Relaxed crystal structures

TaOI2Br (C2/m), relaxed in HSE06+D3:
{"group": "C2/m", "cell": {"a": 14.138, "b": 3.824, "c": 12.279, "beta": 122.22}, "sites": [["Ta", "4i", 0.1332, 0, 0.204], ["O", "4i", 0.3751, 0, 0.8112], ["I", "4i", 0.1081, 0, 0.9546], ["I", "4i", 0.3523, 0, 0.3124], ["Br", "4i", 0.1174, 0, 0.3912]]}

IOF5 (I4), relaxed in HSE06+D3:
{"group": "I4", "cell": {"a": 6.107, "c": 6.374}, "sites": [["I", "2a", 0, 0, 0], ["O", "2a", 0, 0, 0.2701], ["F", "2a", 0, 0, 0.7135], ["F", "8c", 0.2835, 0.0903, 0.9665]]}

NOF (P212121), relaxed in HSE06+D3:
{"group": "P2_12_12_1", "cell": {"a": 4.324, "b": 4.37, "c": 10.449}, "sites": [["F", "4a", 0.0255, -0.1802, 0.1243], ["N", "4a", 0.1627, 0.4909, 0.0971], ["O", "4a", 0.3812, 0.4609, 0.1509]]}

OF2 (Aea2), relaxed in HSE06+D3:
{"group": "Aea2", "cell": {"a": 5.886, "b": 6.494, "c": 5.589}, "sites": [["O", "4a", 0, 0, 0], ["F", "8b", 0.1015, 0.1395, 0.1526]]}

(NO)(BF4) (Pnma), relaxed in HSE06+D3:
{"group": "Pnma", "cell": {"a": 9.359, "b": 5.182, "c": 7.128}, "sites": [["N", "4c", 0.2309, 0.25, 0.1393], ["O", "4c", 0.1343, 0.25, 0.2163], ["B", "4c", 0.0853, 0.25, 0.7228], ["F", "4c", 0.1771, 0.25, 0.5691], ["F", "4c", 0.9439, 0.25, 0.6669], ["F", "8d", 0.1138, 0.0304, 0.8326]]}

(OF2)(CF4) (Cmm2), relaxed in HSE06+D3:
{"group": "Cmm2", "cell": {"a": 6.004, "b": 6.607, "c": 6.774}, "sites": [["C", "2a", 0, 0, 0], ["F", "4d", 0.1789, 0, 0.112], ["F", "4e", 0, 0.1626, 0.8875], ["O", "2b", 0, 0.5, 0.5806], ["F", "4e", 0, 0.3357, 0.455]]}

(OF2)(CF4) (Cmc21), relaxed in HSE06+D3:
{"group": "Cmc2_1", "cell": {"a": 5.862, "b": 6.615, "c": 13.358}, "sites": [["C", "4a", 0, 0.1135, 0], ["O", "4a", 0, 0.4647, 0.2273], ["F", "4a", 0, 0.0506, 0.4445], ["F", "4a", 0, 0.2742, 0.942], ["F", "8b", 0.1833, 0.1154, 0.057], ["F", "8b", 0.1852, 0.3648, 0.2676]]}

(OF2)(SF6) (P1), relaxed in HSE06+D3:
{"group": "P1", "cell": {"a": 4.811, "b": 4.792, "c": 6.677, "alpha": 87.62, "beta": 89.27, "gamma": 79.91}, "sites": [["S", "1a", 0, 0, 0], ["O", "1a", 0.4244, 0.4688, 0.4617], ["F", "1a", 0.1417, 0.1537, 0.1624], ["F", "1a", 0.1396, 0.1656, 0.8313], ["F", "1a", 0.2634, 0.7572, 0.0007], ["F", "1a", 0.7037, 0.358, 0.5009], ["F", "1a", 0.3943, 0.7439, 0.5233], ["F", "1a", 0.7366, 0.2427, 0.9997], ["F", "1a", 0.8607, 0.8346, 0.1692], ["F", "1a", 0.8585, 0.8464, 0.8377]]}

CO2 (Pa-3), relaxed in HSE06+D3:
{"group": "Pa-3", "cell": {"a": 5.663}, "sites": [["C", "4a", 0, 0, 0], ["O", "8c", 0.1177, 0.1177, 0.1177]]}

(OF2)(CF4) (P21), relaxed in HSE06+D3:
{"group": "P2_1", "cell": {"a": 4.43, "b": 4.438, "c": 13.444, "beta": 98.15}, "sites": [["C", "2a", 0.3119, 0, 0.1413], ["F", "2a", 0.5087, 0.8288, 0.1982], ["F", "2a", 0.1658, 0.1712, 0.1987], ["F", "2a", 0.458, 0.1713, 0.084], ["F", "2a", 0.1152, 0.8288, 0.0845], ["O", "2a", 0.7852, 0.3766, 0.3663], ["F", "2a", 0.8757, 0.104, 0.4102], ["F", "2a", 0.5331, 0.4537, 0.4104]]}

(OF2)(CF4) (Imm2), relaxed in HSE06+D3:
{"group": "Imm2", "cell": {"a": 6.906, "b": 5.225, "c": 8.268}, "sites": [["C", "2a", 0, 0, 0], ["F", "4c", 0.1556, 0, 0.0919], ["F", "4d", 0, 0.2057, 0.9079], ["O", "2a", 0, 0, 0.5375], ["F", "4d", 0, 0.2077, 0.4345]]}
